Relaxed structures from a DFT study of cyclo[CCCH2CHCCHCH2CH] adsorbed on Ir(111)

They can include metastable forms and reference structures, such as a clean host or a free molecule. Learned potentials proposed many of the starting structures, and made any amorphous part.

A slab (C8H7Ir96), relaxed in rev-vdW-DF2 with the first 64 atoms held:
111
Lattice="10.9144 0 0 -5.4572 9.4522 0 0 0 27.5" pbc="T T F"
Ir 1.364 0.788 6
Ir 4.093 0.788 6
Ir 6.822 0.788 6
Ir 9.55 0.788 6
Ir 0 3.151 6
Ir 2.729 3.151 6
Ir 5.457 3.151 6
Ir 8.186 3.151 6
Ir -1.364 5.514 6
Ir 1.364 5.514 6
Ir 4.093 5.514 6
Ir 6.822 5.514 6
Ir -2.729 7.877 6
Ir 0 7.877 6
Ir 2.729 7.877 6
Ir 5.457 7.877 6
Ir 0 0 8.228
Ir 2.729 0 8.228
Ir 5.457 0 8.228
Ir 8.186 0 8.228
Ir -1.364 2.363 8.228
Ir 1.364 2.363 8.228
Ir 4.093 2.363 8.228
Ir 6.822 2.363 8.228
Ir -2.729 4.726 8.228
Ir 0 4.726 8.228
Ir 2.729 4.726 8.228
Ir 5.457 4.726 8.228
Ir -4.093 7.089 8.228
Ir -1.364 7.089 8.228
Ir 1.364 7.089 8.228
Ir 4.093 7.089 8.228
Ir 0 1.575 10.456
Ir 2.729 1.575 10.456
Ir 5.457 1.575 10.456
Ir 8.186 1.575 10.456
Ir -1.364 3.938 10.456
Ir 1.364 3.938 10.456
Ir 4.093 3.938 10.456
Ir 6.822 3.938 10.456
Ir -2.729 6.301 10.456
Ir 0 6.301 10.456
Ir 2.729 6.301 10.456
Ir 5.457 6.301 10.456
Ir -4.093 8.665 10.456
Ir -1.364 8.665 10.456
Ir 1.364 8.665 10.456
Ir 4.093 8.665 10.456
Ir 1.364 0.788 12.684
Ir 4.093 0.788 12.684
Ir 6.822 0.788 12.684
Ir 9.55 0.788 12.684
Ir 0 3.151 12.684
Ir 2.729 3.151 12.684
Ir 5.457 3.151 12.684
Ir 8.186 3.151 12.684
Ir -1.364 5.514 12.684
Ir 1.364 5.514 12.684
Ir 4.093 5.514 12.684
Ir 6.822 5.514 12.684
Ir -2.729 7.877 12.684
Ir 0 7.877 12.684
Ir 2.729 7.877 12.684
Ir 5.457 7.877 12.684
Ir 5.465 -0.001 14.901
Ir -1.359 2.362 14.897
Ir 1.374 2.363 14.886
Ir 4.097 2.373 14.882
Ir 6.822 2.38 14.878
Ir -2.714 4.722 14.914
Ir 0.004 4.692 14.936
Ir 2.723 4.717 14.912
Ir 5.462 4.739 14.899
Ir -4.091 7.102 14.908
Ir -1.361 7.075 14.903
Ir 1.367 7.075 14.898
Ir 4.098 7.102 14.916
Ir -2.728 9.449 14.899
Ir 5.46 9.439 14.915
Ir 2.745 9.451 14.908
Ir -0.005 1.521 17.133
Ir 2.808 1.569 17.108
Ir 5.472 1.581 17.068
Ir 8.144 1.568 17.099
Ir 4.127 3.952 17.071
Ir 6.809 3.954 17.069
Ir -2.722 6.303 17.09
Ir 0.007 6.289 17.094
Ir 2.729 6.293 17.084
Ir 5.463 6.312 17.083
Ir -1.324 8.64 17.08
Ir 1.345 8.638 17.078
Ir -1.373 3.936 17.201
Ir 1.391 3.958 17.211
Ir -4.029 8.634 17.227
Ir 4.026 8.626 17.26
C 9.42 1.587 18.662
C 1.555 1.694 18.687
C 0.972 0.404 18.804
C 9.533 0.187 19.206
C -1.296 2.98 19.169
C 1.304 3.054 19.208
H 8.732 3.355 19.708
H 2.169 3.474 19.743
H 3.213 9.313 19.81
C -0.014 3.329 19.934
C 5.438 9.405 19.853
H 5.584 8.343 20.095
H -0.047 4.403 20.176
H 0.09 0.537 20.787
H -0.015 2.791 20.907

A slab (C8H7Ir96), relaxed in rev-vdW-DF2 with the first 64 atoms held:
111
Lattice="10.9144 0 0 -5.4572 9.4522 0 0 0 27.5" pbc="T T F"
Ir 1.364 0.788 6
Ir 4.093 0.788 6
Ir 6.822 0.788 6
Ir 9.55 0.788 6
Ir 0 3.151 6
Ir 2.729 3.151 6
Ir 5.457 3.151 6
Ir 8.186 3.151 6
Ir -1.364 5.514 6
Ir 1.364 5.514 6
Ir 4.093 5.514 6
Ir 6.822 5.514 6
Ir -2.729 7.877 6
Ir 0 7.877 6
Ir 2.729 7.877 6
Ir 5.457 7.877 6
Ir 0 0 8.228
Ir 2.729 0 8.228
Ir 5.457 0 8.228
Ir 8.186 0 8.228
Ir -1.364 2.363 8.228
Ir 1.364 2.363 8.228
Ir 4.093 2.363 8.228
Ir 6.822 2.363 8.228
Ir -2.729 4.726 8.228
Ir 0 4.726 8.228
Ir 2.729 4.726 8.228
Ir 5.457 4.726 8.228
Ir -4.093 7.089 8.228
Ir -1.364 7.089 8.228
Ir 1.364 7.089 8.228
Ir 4.093 7.089 8.228
Ir 0 1.575 10.456
Ir 2.729 1.575 10.456
Ir 5.457 1.575 10.456
Ir 8.186 1.575 10.456
Ir -1.364 3.938 10.456
Ir 1.364 3.938 10.456
Ir 4.093 3.938 10.456
Ir 6.822 3.938 10.456
Ir -2.729 6.301 10.456
Ir 0 6.301 10.456
Ir 2.729 6.301 10.456
Ir 5.457 6.301 10.456
Ir -4.093 8.665 10.456
Ir -1.364 8.665 10.456
Ir 1.364 8.665 10.456
Ir 4.093 8.665 10.456
Ir 1.364 0.788 12.684
Ir 4.093 0.788 12.684
Ir 6.822 0.788 12.684
Ir 9.55 0.788 12.684
Ir 0 3.151 12.684
Ir 2.729 3.151 12.684
Ir 5.457 3.151 12.684
Ir 8.186 3.151 12.684
Ir -1.364 5.514 12.684
Ir 1.364 5.514 12.684
Ir 4.093 5.514 12.684
Ir 6.822 5.514 12.684
Ir -2.729 7.877 12.684
Ir 0 7.877 12.684
Ir 2.729 7.877 12.684
Ir 5.457 7.877 12.684
Ir 1.369 2.361 14.896
Ir 4.106 2.352 14.882
Ir 6.824 2.369 14.904
Ir 9.543 2.364 14.901
Ir -0.008 4.729 14.902
Ir 2.736 4.738 14.909
Ir 5.462 4.722 14.891
Ir 8.165 4.732 14.936
Ir -4.078 7.092 14.876
Ir -1.368 7.083 14.9
Ir 1.375 7.079 14.915
Ir 4.092 7.089 14.929
Ir -2.714 9.445 14.886
Ir 0.015 9.441 14.904
Ir 2.741 9.439 14.916
Ir 5.454 9.438 14.912
Ir 5.465 1.542 17.069
Ir -0.001 1.608 17.078
Ir 2.745 1.57 17.062
Ir 8.196 1.566 17.09
Ir -1.362 3.931 17.097
Ir 1.337 3.924 17.078
Ir 4.056 3.909 17.097
Ir -0.006 6.294 17.09
Ir 5.488 6.255 17.136
Ir 1.38 8.647 17.087
Ir -4.088 8.728 17.101
Ir -1.337 8.667 17.076
Ir 6.823 3.856 17.241
Ir -2.689 6.316 17.201
Ir 2.714 6.285 17.222
Ir 4.083 8.682 17.224
C 4.692 4.999 18.668
C 6.128 7.711 18.698
C 6.935 6.545 18.789
C 5.963 4.393 19.194
C 3.586 5.869 19.185
C 4.82 8.163 19.224
H 2.823 5.287 19.73
H 5.827 3.476 19.79
C 6.845 5.46 19.84
H 4.882 9.125 19.754
C 3.929 7.155 19.948
H 7.843 5.066 20.078
H 2.982 7.66 20.196
H 6.394 5.84 20.777
H 4.398 6.885 20.919
